Relaxed point defects in Sr3Al2N4 (Pnna)

Each is one defect in a periodic cell, named by the atoms that it adds and removes. Nearby atoms may have rearranged, and its site needn't be the most stable one. Unless it was free, the lattice is the bulk crystal's, which may come from another functional.

One N vacancy (Al16N31Sr24, charge -1), loosely relaxed in r2SCAN+rVV10:
71
Lattice="-5.8941 0 -9.5212 -5.8941 0 9.5212 -5.8941 9.9495 0" pbc="T T T"
Sr -9.552 6.537 -8.819
N -6.712 1.465 -8.344
N -8.7 4.059 -7.934
Al -7.846 2.517 -7.175
Al -7.348 5.004 -6.959
N -11.952 9.013 -6.385
N -6.678 3.531 -6.014
N -8.032 6.447 -5.955
Sr -10.263 5 -5.66
Sr -5.235 1.542 -5.492
Sr -9.564 8.431 -5.451
Sr -8.195 1.522 -3.981
Sr -12.579 8.162 -3.997
Sr -7.292 4.88 -3.824
N -9.671 3.461 -3.574
N -10.927 6.377 -3.572
N -14.872 9.064 -3.175
N -8.739 8.817 -2.963
Al -10.309 4.912 -2.571
Al -10.831 2.464 -2.366
Al -10.284 9.867 -2.39
Al -5.071 2.6 -2.309
Al -9.797 7.387 -2.344
Al -10.333 0.013 -2.161
N -11.731 3.985 -1.657
N -9 5.831 -1.55
N -5.543 4.256 -1.357
N -3.831 1.409 -1.35
N -11.07 8.485 -1.332
N -9.684 1.472 -1.163
Sr -7.384 9.914 -0.952
Sr -13.293 9.923 -0.933
Sr -8.035 3.368 -0.799
Sr -12.409 6.474 -0.789
Sr -6.613 6.556 -0.807
Sr -11.082 3.399 0.77
Sr -10.365 9.946 0.773
Sr -5.201 3.465 0.948
Sr -9.505 6.455 0.853
Sr -16.235 9.943 0.95
N -6.718 1.47 1.205
N -13.962 8.499 1.206
N -8.098 8.489 1.218
N -11.872 5.97 1.646
N -8.722 4.03 1.653
N -6.01 5.966 1.658
Al -7.389 0.012 2.18
Al -1.513 0.022 2.159
Al -7.863 2.498 2.392
Al -12.793 7.484 2.379
Al -6.895 7.484 2.378
Al -7.359 4.993 2.609
N -8.748 0.974 3.147
N -2.875 1.009 3.076
N -11.904 9.015 3.103
N -6.669 3.516 3.546
N -8.041 6.454 3.582
Sr -10.312 4.976 3.872
Sr -9.542 8.45 3.891
Sr -5.227 1.533 3.976
Sr -12.424 8.379 5.521
Sr -8.203 1.544 5.592
Sr -7.331 4.891 5.694
N -9.68 3.546 5.996
N -10.963 6.456 5.971
N -5.818 0.943 6.415
Al -10.225 5.055 6.983
Al -9.782 7.508 7.102
N -8.78 6.034 7.77
N -10.92 8.474 8.348
Sr -8.23 3.39 8.696

One N vacancy (Al16N31Sr24, charge +2, atomic moments summing to 0.3 μB), loosely relaxed in r2SCAN+rVV10:
71
Lattice="-5.8941 0 -9.5212 -5.8941 0 9.5212 -5.8941 9.9495 0" pbc="T T T"
Sr -9.493 6.436 -8.643
N -6.733 1.466 -8.374
N -8.723 4.033 -7.874
Al -7.856 2.484 -7.148
Al -7.328 4.958 -6.917
N -11.918 9.008 -6.381
N -6.674 3.476 -5.967
N -7.966 6.416 -5.894
Sr -10.317 4.952 -5.651
Sr -5.232 1.479 -5.565
Sr -9.539 8.368 -5.568
Sr -8.166 1.538 -3.997
Sr -12.467 8.4 -3.956
Sr -7.437 4.866 -3.845
N -10.985 6.442 -3.561
N -9.609 3.522 -3.526
N -8.963 9.021 -3.156
N -5.818 1.002 -3.118
N -14.856 9.011 -3.143
Al -10.312 4.993 -2.568
Al -10.814 2.504 -2.397
Al -4.924 2.51 -2.384
Al -9.827 7.478 -2.39
Al -10.361 0.038 -2.226
Al -4.436 0.027 -2.206
N -11.681 4.029 -1.642
N -5.781 4.092 -1.611
N -8.946 5.952 -1.631
N -9.676 1.45 -1.206
N -3.757 1.492 -1.23
N -11.005 8.511 -1.236
Sr -7.344 0.048 -0.906
Sr -7.413 9.939 -0.937
Sr -8.17 3.425 -0.811
Sr -12.452 6.536 -0.771
Sr -6.651 6.545 -0.662
Sr -11.076 3.384 0.762
Sr -5.203 3.412 0.826
Sr -9.541 6.522 0.805
Sr -4.423 0.004 0.885
Sr -16.215 9.916 0.907
N -6.68 1.444 1.212
N -13.949 8.453 1.22
N -8.02 8.467 1.189
N -8.713 4.022 1.612
N -11.88 5.92 1.641
N -5.966 5.941 1.7
Al -1.475 0.003 2.148
Al -13.272 9.932 2.185
Al -7.854 2.477 2.363
Al -12.75 7.447 2.408
Al -6.882 7.465 2.413
Al -7.358 4.975 2.591
N -8.754 0.958 3.103
N -2.844 0.955 3.102
N -11.906 8.985 3.163
N -6.717 3.505 3.568
N -8.086 6.43 3.553
Sr -10.245 4.83 3.725
Sr -5.22 1.541 3.925
Sr -9.481 8.484 3.871
Sr -8.161 1.591 5.523
Sr -12.523 8.415 5.586
Sr -7.331 4.982 5.674
N -9.659 3.58 5.964
N -5.805 0.976 6.35
Al -10.258 4.935 7.05
Al -9.682 7.603 7.321
N -8.969 6.001 7.846
N -11.081 8.463 8.192
Sr -8.084 3.342 8.792

One Sr vacancy (Al16N32Sr23, charge -2), loosely relaxed in r2SCAN+rVV10:
71
Lattice="-5.8941 0 -9.5212 -5.8941 0 9.5212 -5.8941 9.9495 0" pbc="T T T"
Sr -9.583 6.595 -8.701
N -6.749 1.449 -8.389
N -8.756 4.004 -7.931
Al -7.849 2.463 -7.176
Al -7.432 4.965 -6.949
N -11.892 8.868 -6.466
N -8.136 6.467 -6.025
N -6.834 3.531 -5.913
Sr -10.36 5.023 -5.678
Sr -9.552 8.573 -5.576
Sr -7.772 1.796 -4.214
Sr -12.413 8.561 -3.995
Sr -7.42 5.124 -3.865
N -9.64 3.521 -3.56
N -11.048 6.454 -3.51
N -14.826 8.971 -3.104
N -8.955 8.967 -3.109
N -5.783 0.933 -2.981
Al -10.344 4.975 -2.572
Al -10.79 2.487 -2.387
Al -4.888 2.481 -2.367
Al -9.846 7.459 -2.354
Al -10.285 0.019 -2.167
Al -10.29 9.946 -2.118
N -5.816 4.014 -1.653
N -11.672 4.014 -1.615
N -8.965 5.921 -1.632
N -9.677 1.48 -1.154
N -3.69 1.467 -1.191
N -10.952 8.474 -1.141
Sr -7.364 0.045 -0.956
Sr -1.43 0.039 -0.92
Sr -8.165 3.428 -0.84
Sr -12.513 6.566 -0.787
Sr -6.622 6.565 -0.803
Sr -11.12 3.38 0.797
Sr -5.2 3.436 0.767
Sr -9.578 6.505 0.839
Sr -4.348 0.024 0.945
Sr -10.289 0.148 1.06
N -6.614 1.44 1.184
N -13.884 8.474 1.158
N -8.068 8.462 1.19
N -8.74 3.928 1.603
N -11.934 5.882 1.632
N -6.059 5.874 1.581
Al -13.179 9.914 2.146
Al -7.325 9.925 2.185
Al -6.926 7.405 2.341
Al -7.809 2.425 2.355
Al -12.779 7.433 2.37
Al -7.407 4.916 2.542
N -8.613 0.898 3.103
N -2.819 0.925 3.11
N -11.846 8.935 3.103
N -6.692 3.495 3.542
N -8.107 6.361 3.492
Sr -10.351 4.552 3.864
Sr -5.14 1.568 4.027
Sr -9.526 8.325 3.997
Sr -8.304 1.556 5.48
Sr -12.464 8.482 5.558
Sr -7.409 5.042 5.66
N -11.035 6.45 5.997
N -9.545 3.568 6.105
N -5.795 0.96 6.4
Al -10.338 5.003 6.984
Al -9.847 7.481 7.169
N -8.992 5.968 7.944
N -10.999 8.509 8.328
Sr -8.151 3.441 8.676

One Al vacancy (Al15N32Sr24, charge -3), loosely relaxed in r2SCAN+rVV10:
71
Lattice="-5.8941 0 -9.5212 -5.8941 0 9.5212 -5.8941 9.9495 0" pbc="T T T"
Sr -9.555 6.53 -8.743
N -6.639 1.469 -8.294
N -8.725 4.036 -7.89
Al -7.842 2.496 -7.164
Al -7.367 4.975 -6.956
N -11.935 8.997 -6.322
N -6.681 3.531 -5.999
N -8.048 6.418 -5.995
Sr -10.317 4.968 -5.701
Sr -5.211 1.635 -5.459
Sr -9.515 8.321 -5.472
Sr -8.302 1.541 -3.993
Sr -7.366 4.969 -3.836
Sr -12.322 8.616 -3.787
N -9.679 3.553 -3.588
N -10.984 6.486 -3.554
N -6.076 1.199 -3.154
N -8.66 8.742 -3.159
N -14.853 8.974 -3.156
Al -10.311 5.022 -2.582
Al -10.816 2.507 -2.399
Al -4.946 2.398 -2.287
Al -9.788 7.545 -2.288
Al -16.209 9.945 -2.167
N -11.666 4.029 -1.642
N -5.791 4.077 -1.592
N -8.936 5.863 -1.599
N -9.648 1.472 -1.224
Sr -7.124 0.059 -0.969
N -3.79 1.697 -0.973
N -10.934 8.243 -0.962
Sr -7.616 9.882 -0.968
Sr -8.131 3.414 -0.826
Sr -12.495 6.462 -0.798
Sr -6.598 6.526 -0.835
Sr -9.587 6.607 0.743
Sr -5.146 3.343 0.754
Sr -11.077 3.425 0.788
Sr -10.313 9.948 0.756
Sr -10.312 0.003 0.897
N -6.713 1.441 1.217
N -13.99 8.479 1.229
N -8.024 8.506 1.226
N -8.732 3.972 1.623
N -11.905 5.912 1.627
N -6.003 5.975 1.619
Al -1.453 0.021 2.185
Al -13.276 9.927 2.182
Al -7.84 2.476 2.407
Al -12.785 7.452 2.354
Al -6.89 7.471 2.405
Al -7.366 4.974 2.511
N -2.857 0.983 3.077
N -11.872 8.965 3.073
N -8.682 0.951 3.204
N -6.629 3.547 3.485
N -8.096 6.4 3.492
Sr -10.313 4.988 3.821
Sr -5.267 1.525 3.915
Sr -9.462 8.427 3.904
Sr -12.326 8.4 5.521
Sr -7.364 4.97 5.632
Sr -8.313 1.325 5.75
N -10.958 6.389 5.941
N -9.652 3.459 5.955
N -5.781 0.968 6.373
Al -10.316 4.919 6.938
Al -9.812 7.435 7.119
N -8.956 5.913 7.872
N -10.97 8.469 8.306
Sr -8.128 3.481 8.731

One Al vacancy (Al15N32Sr24, charge -2, atomic moments summing to 0.7 μB), relaxed in r2SCAN+rVV10:
71
Lattice="-5.8941 0 -9.5212 -5.8941 0 9.5212 -5.8941 9.9495 0" pbc="T T T"
Sr -9.542 6.523 -8.746
N -6.667 1.464 -8.325
N -8.725 4.027 -7.923
Al -7.85 2.495 -7.177
Al -7.367 4.975 -6.983
N -11.936 9.005 -6.326
N -6.683 3.532 -6.017
N -8.043 6.417 -6.013
Sr -10.319 4.981 -5.688
Sr -5.22 1.62 -5.493
Sr -9.505 8.334 -5.498
Sr -8.307 1.549 -3.997
Sr -7.367 4.971 -3.849
Sr -12.319 8.625 -3.793
N -9.694 3.554 -3.579
N -10.998 6.49 -3.519
N -6.079 1.206 -3.172
N -8.653 8.733 -3.172
N -14.845 8.98 -3.141
Al -10.328 5.01 -2.567
Al -10.827 2.502 -2.385
Al -4.978 2.425 -2.328
Al -9.757 7.52 -2.327
Al -16.208 9.946 -2.157
N -11.696 4.027 -1.634
N -5.771 4.07 -1.581
N -8.959 5.869 -1.584
N -9.645 1.477 -1.218
Sr -7.149 0.113 -0.967
N -3.84 1.595 -1.026
N -10.884 8.347 -1.015
Sr -7.582 9.822 -0.966
Sr -8.138 3.427 -0.823
Sr -12.479 6.52 -0.828
Sr -6.592 6.513 -0.834
Sr -11.088 3.43 0.785
Sr -5.178 3.384 0.795
Sr -9.556 6.567 0.787
Sr -10.311 0.002 0.895
Sr -4.418 0 0.898
N -6.706 1.452 1.223
N -13.965 8.485 1.202
N -8.034 8.497 1.231
N -8.734 3.978 1.631
N -11.905 5.92 1.594
N -6.003 5.969 1.623
Al -1.459 0.019 2.177
Al -13.27 9.93 2.177
Al -12.776 7.453 2.34
Al -7.843 2.477 2.412
Al -6.887 7.471 2.408
Al -7.366 4.974 2.527
N -2.867 0.984 3.071
N -11.859 8.965 3.064
N -8.682 0.943 3.202
N -6.629 3.546 3.491
N -8.095 6.402 3.498
Sr -10.31 4.973 3.834
Sr -5.275 1.538 3.944
Sr -9.454 8.414 3.933
Sr -12.321 8.395 5.514
Sr -7.365 4.97 5.643
Sr -8.316 1.311 5.74
N -9.636 3.454 5.994
N -10.944 6.389 5.951
N -5.789 0.963 6.388
Al -10.299 4.932 6.953
Al -9.801 7.441 7.133
N -8.929 5.916 7.882
N -10.974 8.467 8.312
Sr -8.144 3.424 8.702

One interstitial N atom (Al16N33Sr24, charge +1, atomic moments summing to 1.3 μB), loosely relaxed in r2SCAN+rVV10:
73
Lattice="-5.8941 0 -9.5212 -5.8941 0 9.5212 -5.8941 9.9495 0" pbc="T T T"
Sr -9.482 6.463 -8.865
N -6.721 1.463 -8.388
N -8.604 4.094 -7.961
Al -7.829 2.529 -7.202
Al -7.273 5.007 -6.93
N -12.008 9.079 -6.307
N -6.618 3.482 -6.019
N -7.955 6.421 -5.876
Sr -10.208 4.984 -5.654
Sr -9.596 8.342 -5.658
Sr -5.239 1.497 -5.519
Sr -8.353 1.459 -4.113
Sr -12.67 8.112 -4.008
Sr -7.232 4.845 -3.827
N -9.644 3.467 -3.567
N -10.96 6.369 -3.568
N -14.99 9.088 -3.287
N -9.021 8.989 -3.248
N -5.969 0.548 -3.132
N -6.293 1.76 -2.727
Al -10.21 4.947 -2.574
Al -9.796 7.407 -2.473
Al -10.773 2.501 -2.308
Al -10.392 0.03 -2.199
Al -4.718 2.716 -2.141
Al -10.243 9.825 -2.13
N -8.805 5.943 -1.749
N -11.549 4.054 -1.531
N -3.74 1.393 -1.29
N -5.42 4.228 -1.33
N -9.635 1.428 -1.179
N -10.894 8.406 -1.168
Sr -13.399 9.795 -0.91
Sr -7.364 9.855 -0.917
Sr -7.951 3.265 -0.831
Sr -12.362 6.428 -0.772
Sr -6.518 6.479 -0.745
Sr -9.474 6.491 0.695
Sr -4.491 0.008 0.927
Sr -10.976 3.398 0.865
Sr -16.268 9.926 0.91
Sr -5.128 3.446 1.028
N -6.744 1.451 1.127
N -8.064 8.478 1.234
N -14.008 8.47 1.266
N -8.61 4.09 1.548
N -11.796 6.002 1.706
N -5.898 6.022 1.732
Al -7.437 0.031 2.169
Al -1.542 0.039 2.157
Al -7.845 2.526 2.327
Al -12.779 7.489 2.416
Al -6.878 7.505 2.418
Al -7.296 5.021 2.594
N -2.955 1.048 2.98
N -8.809 1.039 3.068
N -11.979 9.059 3.163
N -6.638 3.503 3.497
N -7.982 6.44 3.627
Sr -9.61 8.358 3.835
Sr -10.22 4.973 3.858
Sr -5.291 1.5 4.017
Sr -8.193 1.475 5.54
Sr -12.549 8.275 5.534
Sr -7.225 4.822 5.698
N -10.965 6.42 5.944
N -9.579 3.53 6.034
N -5.884 1.04 6.487
Al -10.131 5.093 6.965
Al -9.826 7.537 7.037
N -8.725 6.126 7.704
N -10.977 8.479 8.289
Sr -7.979 3.293 8.767

One interstitial N atom (Al16N33Sr24, charge +3), loosely relaxed in r2SCAN+rVV10:
73
Lattice="-5.8941 0 -9.5212 -5.8941 0 9.5212 -5.8941 9.9495 0" pbc="T T T"
Sr -9.516 6.498 -8.738
N -8.786 4.121 -7.84
Al -8.066 2.559 -7.112
Al -7.313 4.975 -6.98
N -11.939 9.162 -6.48
N -6.554 3.364 -6.274
N -7.935 6.395 -5.884
Sr -10.29 4.989 -5.674
Sr -9.53 8.35 -5.593
Sr -5.148 1.489 -5.436
Sr -12.507 8.333 -4.01
Sr -8.165 1.484 -3.902
Sr -7.344 4.956 -3.828
N -10.958 6.448 -3.554
N -9.579 3.496 -3.519
N -8.989 9.054 -3.175
N -14.806 9.022 -3.093
N -5.746 1.039 -2.954
Al -10.244 4.985 -2.573
Al -4.963 2.608 -2.414
Al -9.799 7.472 -2.411
Al -10.782 2.489 -2.336
Al -16.212 9.947 -2.152
Al -10.324 9.927 -2.181
N -8.844 5.981 -1.702
N -11.587 4.061 -1.577
N -5.689 4.061 -1.548
N -3.333 1.402 -1.176
N -10.938 8.509 -1.187
N -9.701 1.446 -1.099
Sr -7.334 9.605 -1.048
Sr -13.293 9.917 -0.894
Sr -8.107 3.352 -0.781
Sr -6.499 6.423 -0.786
Sr -12.42 6.565 -0.82
N -3.092 1.467 0.166
N -1.801 1.562 0.603
Sr -9.488 6.453 0.742
Sr -11.066 3.357 0.834
Sr -5.201 3.395 0.909
Sr -16.13 9.828 0.931
Sr -10.529 9.655 1.075
N -6.72 1.436 1.197
N -8.111 8.471 1.233
N -13.971 8.479 1.274
N -8.712 4.057 1.617
N -11.869 5.96 1.601
N -5.972 5.985 1.652
Al -7.41 0.014 2.227
Al -7.584 9.908 2.24
Al -7.857 2.507 2.376
Al -12.771 7.454 2.411
Al -6.88 7.496 2.359
Al -7.329 5.007 2.583
N -8.759 0.992 3.14
N -2.864 1.003 3.197
N -11.943 8.997 3.181
N -6.667 3.523 3.53
N -7.959 6.471 3.611
Sr -10.266 4.93 3.817
Sr -5.208 1.541 4
Sr -9.603 8.285 4.075
Sr -12.504 8.315 5.538
Sr -8.068 1.536 5.565
Sr -7.285 4.973 5.645
N -10.9 6.44 5.929
N -9.581 3.486 6.05
N -5.752 0.949 6.408
Al -10.238 5.022 6.946
Al -9.772 7.483 7.153
N -8.878 5.973 7.876
N -10.951 8.448 8.334
Sr -8.063 3.668 8.609

One interstitial N atom (Al16N33Sr24, charge -1), loosely relaxed in r2SCAN+rVV10:
73
Lattice="-5.8941 0 -9.5212 -5.8941 0 9.5212 -5.8941 9.9495 0" pbc="T T T"
Sr -9.676 6.7 -8.754
N -6.644 1.436 -8.252
N -8.915 4.419 -7.939
Al -13.056 9.832 -7.315
Al -7.379 5.056 -6.986
Al -7.766 2.283 -6.913
N -11.643 8.77 -6.622
N -6.675 3.579 -6.069
N -8.277 0.681 -6.028
N -7.866 6.525 -5.912
Sr -10.324 4.983 -5.805
Sr -9.413 8.435 -5.557
Sr -5.086 1.659 -5.548
Sr -12.424 8.46 -4.154
Sr -7.41 4.956 -3.89
Sr -8.063 1.533 -3.737
N -9.655 3.516 -3.602
N -11.044 6.455 -3.515
N -5.658 0.882 -3.207
N -8.841 8.914 -3.088
N -14.729 8.91 -3.043
Al -10.362 4.948 -2.612
Al -4.861 2.452 -2.461
Al -10.78 2.455 -2.428
Al -9.82 7.433 -2.369
Al -16.131 9.906 -2.186
Al -10.208 9.913 -2.201
N -5.865 3.938 -1.791
N -11.741 3.949 -1.695
N -9.015 5.876 -1.607
N -9.579 1.458 -1.26
N -3.641 1.475 -1.315
N -10.902 8.502 -1.15
Sr -6.643 6.547 -0.953
Sr -1.373 0.006 -0.921
Sr -12.526 6.553 -0.9
Sr -13.14 9.919 -0.897
Sr -8.198 3.452 -0.742
Sr -5.329 3.54 0.697
Sr -11.159 3.483 0.792
Sr -9.594 6.672 0.76
Sr -10.171 0.092 0.927
Sr -4.234 0.236 0.93
N -6.72 1.503 1.165
N -13.891 8.525 1.185
N -8.012 8.519 1.168
N -6.188 5.832 1.442
N -11.933 5.939 1.505
N -8.844 3.934 1.704
Al -7.26 0.017 2.167
N -3.473 3.065 2.158
Al -6.878 7.379 2.25
Al -12.704 7.497 2.293
Al -7.847 2.464 2.428
Al -7.46 4.939 2.556
N -11.735 9.003 2.995
N -8.621 0.904 3.201
N -8.042 6.452 3.508
N -6.745 3.53 3.594
Sr -10.369 5.088 3.801
Sr -4.963 1.741 3.871
Sr -9.465 8.445 3.992
Sr -12.411 8.431 5.433
Sr -8.019 1.613 5.591
Sr -7.393 4.992 5.651
N -9.682 3.517 5.843
N -11.011 6.453 5.985
N -5.657 0.898 6.306
Al -10.354 4.94 6.889
Al -9.812 7.425 7.156
N -9.022 5.865 7.917
N -10.94 8.481 8.35
Sr -8.206 3.453 8.873

One interstitial N atom (Al16N33Sr24, charge -3), loosely relaxed in r2SCAN+rVV10:
73
Lattice="-5.8941 0 -9.5212 -5.8941 0 9.5212 -5.8941 9.9495 0" pbc="T T T"
Sr -9.832 6.843 -8.792
N -6.592 1.364 -8.278
N -8.642 4.813 -8.32
Al -12.859 9.739 -7.338
Al -7.866 2.134 -6.889
N -11.467 8.531 -6.898
N -6.846 3.578 -6.095
Sr -10.19 4.66 -5.895
N -7.616 0.508 -5.788
N -7.793 6.547 -5.834
Sr -5.209 1.714 -5.496
Sr -9.443 8.329 -5.547
Sr -12.48 8.523 -4.217
Sr -7.436 4.942 -3.92
Sr -8.146 1.563 -3.734
N -9.767 3.492 -3.604
N -11.034 6.449 -3.619
N -14.896 8.972 -3.184
N -5.755 0.896 -3.102
N -8.932 8.943 -3.097
Al -10.384 4.97 -2.634
Al -4.923 2.446 -2.395
Al -9.887 7.428 -2.42
Al -10.838 2.486 -2.339
Al -16.224 9.929 -2.181
Al -10.291 9.897 -2.159
N -5.833 3.956 -1.7
N -8.994 5.893 -1.699
N -11.717 4.029 -1.612
N -9.565 1.457 -1.296
N -3.694 1.455 -1.279
N -10.984 8.439 -1.182
Sr -6.632 6.446 -1.043
Sr -13.202 9.874 -0.935
Sr -7.332 9.936 -0.875
Sr -12.661 6.508 -0.662
Sr -8.167 3.409 -0.629
Sr -9.563 6.644 0.672
Sr -5.155 3.446 0.814
Sr -10.109 0.191 0.924
Sr -11.3 3.523 0.874
Sr -4.301 0.236 0.968
N -6.941 1.516 1.075
N -13.835 8.484 1.181
N -6.343 5.712 1.336
N -8.092 8.524 1.275
N -11.733 6.042 1.701
N -8.979 3.901 1.763
Al -7.325 0.023 2.153
Al -6.904 7.283 2.19
N -3.776 2.199 2.416
Al -7.96 2.446 2.435
Al -12.653 7.536 2.383
Al -7.536 4.891 2.545
Al -13.278 5.128 2.465
N -11.8 9.105 3.083
N -8.684 0.874 3.22
N -8.07 6.436 3.496
N -6.814 3.504 3.569
Sr -10.416 5.146 3.797
Sr -9.404 8.563 3.809
Sr -5.334 1.597 4.07
Sr -12.473 8.397 5.477
Sr -8.198 1.535 5.649
Sr -7.357 5.04 5.624
N -9.761 3.478 5.852
N -11.131 6.418 6.005
N -5.865 0.951 6.526
Al -10.366 4.936 6.865
Al -9.863 7.439 7.054
N -8.972 5.921 7.709
N -10.977 8.463 8.308
Sr -8.225 3.518 8.748

One interstitial N atom (Al16N33Sr24, charge +2, atomic moments summing to 0.7 μB), loosely relaxed in r2SCAN+rVV10:
73
Lattice="-5.8941 0 -9.5212 -5.8941 0 9.5212 -5.8941 9.9495 0" pbc="T T T"
Sr -9.517 6.488 -8.743
N -8.798 4.157 -7.804
Al -8.051 2.568 -7.14
Al -7.311 4.988 -6.966
N -11.948 9.171 -6.501
N -6.551 3.385 -6.26
N -7.917 6.412 -5.864
Sr -10.288 4.98 -5.68
Sr -9.533 8.351 -5.595
Sr -5.153 1.51 -5.417
Sr -12.484 8.354 -4.001
Sr -8.146 1.49 -3.917
Sr -7.331 4.943 -3.824
N -10.964 6.431 -3.56
N -9.573 3.486 -3.517
N -8.983 9.028 -3.183
N -14.806 9.021 -3.094
N -5.727 1.028 -2.952
Al -10.245 4.973 -2.578
Al -4.889 2.57 -2.355
Al -9.8 7.459 -2.423
Al -10.782 2.483 -2.341
Al -16.218 9.945 -2.154
Al -10.295 9.921 -2.159
N -8.848 5.966 -1.704
N -11.593 4.051 -1.584
N -5.674 4.049 -1.545
N -3.433 1.419 -1.166
N -10.952 8.48 -1.209
N -9.701 1.442 -1.102
Sr -7.373 9.653 -1.02
Sr -13.288 9.905 -0.9
Sr -8.097 3.346 -0.771
Sr -6.502 6.422 -0.786
Sr -12.425 6.531 -0.821
N -3.115 1.517 0.245
N -1.713 1.557 0.67
Sr -9.493 6.44 0.74
Sr -11.087 3.33 0.827
Sr -5.162 3.351 0.894
Sr -16.147 9.821 0.92
Sr -10.515 9.671 1.034
N -6.743 1.438 1.179
N -8.147 8.463 1.241
N -13.979 8.479 1.28
N -8.715 4.056 1.62
N -11.872 5.968 1.604
N -5.977 6.003 1.654
Al -7.413 0.019 2.222
Al -1.683 0.009 2.164
Al -7.857 2.509 2.374
Al -12.766 7.463 2.412
Al -6.899 7.515 2.359
Al -7.324 5.012 2.578
N -8.762 0.995 3.139
N -2.854 1.012 3.202
N -11.936 9.01 3.17
N -6.659 3.524 3.521
N -7.968 6.469 3.609
Sr -10.261 4.944 3.818
Sr -5.205 1.539 3.991
Sr -9.575 8.326 4.04
Sr -12.497 8.318 5.536
Sr -8.077 1.534 5.562
Sr -7.299 4.965 5.649
N -10.914 6.435 5.937
N -9.588 3.49 6.02
N -5.753 0.951 6.4
Al -10.24 5.008 6.94
Al -9.779 7.477 7.144
N -8.879 5.969 7.87
N -10.964 8.447 8.323
Sr -8.087 3.615 8.649

One interstitial N atom (Al16N33Sr24, charge -2, atomic moments summing to 0.7 μB), loosely relaxed in r2SCAN+rVV10:
73
Lattice="-5.8941 0 -9.5212 -5.8941 0 9.5212 -5.8941 9.9495 0" pbc="T T T"
Sr -9.793 6.798 -8.79
N -6.622 1.391 -8.258
N -8.793 4.66 -8.135
Al -12.967 9.782 -7.319
Al -7.391 5.101 -7.019
Al -7.827 2.221 -6.902
N -11.561 8.634 -6.762
N -6.768 3.584 -6.082
N -7.923 0.579 -5.857
Sr -10.28 4.806 -5.876
N -7.795 6.546 -5.85
Sr -9.43 8.367 -5.557
Sr -5.18 1.677 -5.531
Sr -12.469 8.49 -4.213
Sr -7.441 4.937 -3.906
Sr -8.106 1.551 -3.687
N -9.754 3.488 -3.625
N -11.073 6.442 -3.562
N -5.706 0.872 -3.168
N -14.823 8.929 -3.099
N -8.898 8.91 -3.091
Al -10.398 4.944 -2.63
Al -4.905 2.435 -2.432
Al -10.836 2.459 -2.378
Al -9.873 7.415 -2.403
Al -16.196 9.907 -2.176
Al -10.261 9.888 -2.18
N -5.877 3.93 -1.759
N -9.023 5.865 -1.665
N -11.751 3.98 -1.649
N -9.593 1.453 -1.277
N -3.675 1.452 -1.306
N -10.956 8.458 -1.166
Sr -6.656 6.476 -1.021
Sr -13.18 9.882 -0.915
Sr -7.306 9.933 -0.895
Sr -12.588 6.516 -0.791
Sr -8.204 3.413 -0.665
Sr -5.281 3.497 0.741
Sr -9.585 6.658 0.702
Sr -11.249 3.508 0.845
Sr -10.143 0.16 0.932
Sr -4.26 0.255 0.955
N -6.887 1.511 1.093
N -13.868 8.493 1.186
N -8.081 8.521 1.239
N -6.306 5.762 1.372
N -11.822 5.994 1.607
N -8.941 3.904 1.752
Al -7.305 0.021 2.152
Al -6.913 7.32 2.218
N -3.703 2.476 2.264
Al -12.671 7.52 2.336
Al -7.928 2.442 2.438
Al -7.52 4.901 2.551
N -11.761 9.076 3.031
N -8.667 0.872 3.217
N -8.067 6.427 3.509
N -6.78 3.497 3.57
Sr -10.424 5.108 3.796
Sr -9.439 8.477 3.912
Sr -5.169 1.632 4.016
Sr -12.458 8.399 5.449
Sr -8.142 1.55 5.63
Sr -7.398 4.994 5.634
N -9.731 3.49 5.852
N -11.084 6.427 5.998
N -5.797 0.908 6.434
Al -10.378 4.927 6.878
Al -9.852 7.421 7.11
N -9.024 5.884 7.835
N -10.971 8.462 8.342
Sr -8.244 3.481 8.821

One interstitial Sr atom (Al16N32Sr25, charge +2), loosely relaxed in r2SCAN+rVV10:
73
Lattice="-5.8941 0 -9.5212 -5.8941 0 9.5212 -5.8941 9.9495 0" pbc="T T T"
Sr -9.36 6.24 -8.755
Sr -10.925 8.698 -8.526
N -6.481 1.448 -8.188
N -8.644 4.003 -7.981
Al -7.814 2.522 -7.14
Al -7.404 5.022 -6.916
N -12.063 8.971 -6.231
N -6.694 3.578 -5.97
N -8.12 6.46 -5.966
Sr -10.358 5.06 -5.682
Sr -5.216 1.615 -5.476
Sr -9.597 8.421 -5.47
Sr -8.189 1.588 -3.941
Sr -7.403 5.025 -3.892
Sr -12.516 8.5 -3.852
N -9.678 3.593 -3.609
N -11.042 6.51 -3.54
N -5.822 0.994 -3.075
N -14.896 9.007 -3.146
N -8.988 9.046 -3.078
Al -10.352 5.033 -2.61
Al -4.95 2.525 -2.351
Al -10.811 2.553 -2.43
Al -9.856 7.513 -2.356
Al -10.353 0.047 -2.228
Al -4.456 0.045 -2.113
N -11.711 4.063 -1.675
N -5.781 4.07 -1.599
N -9.011 5.971 -1.613
N -9.517 1.519 -1.41
N -3.807 1.515 -1.133
N -11.001 8.522 -1.14
Sr -1.522 0.093 -0.896
Sr -8.157 3.557 -0.897
Sr -6.639 6.482 -0.899
Sr -12.502 6.566 -0.944
Sr -13.287 9.941 -0.897
Sr -5.175 3.311 0.776
Sr -11.346 3.798 0.785
Sr -9.623 6.707 0.775
Sr -4.461 0.034 0.981
Sr -9.777 1.34 0.978
N -6.811 1.456 1.195
N -8.016 8.581 1.209
N -14.224 8.581 1.334
N -8.801 3.915 1.598
N -12.047 6.041 1.553
N -6.007 6.132 1.604
Al -7.427 0.029 2.263
Al -1.501 0.062 2.268
Al -7.402 5.019 2.449
Al -12.893 7.517 2.385
Al -7.748 2.553 2.484
Al -7.068 7.485 2.49
N -2.881 1.05 3.09
N -11.943 8.998 3.098
N -8.652 1.07 3.285
N -6.582 3.645 3.435
N -8.224 6.386 3.445
Sr -10.35 4.979 3.845
Sr -5.198 1.628 4.014
Sr -9.613 8.414 3.995
Sr -7.4 5.014 5.577
Sr -12.518 8.452 5.588
Sr -8.196 1.534 5.667
N -11.034 6.447 5.926
N -9.658 3.527 5.986
N -5.824 1.037 6.394
Al -10.343 5.007 6.913
Al -9.887 7.488 7.089
N -8.972 5.979 7.83
N -11.168 8.522 8.13
Sr -8.187 3.466 8.565
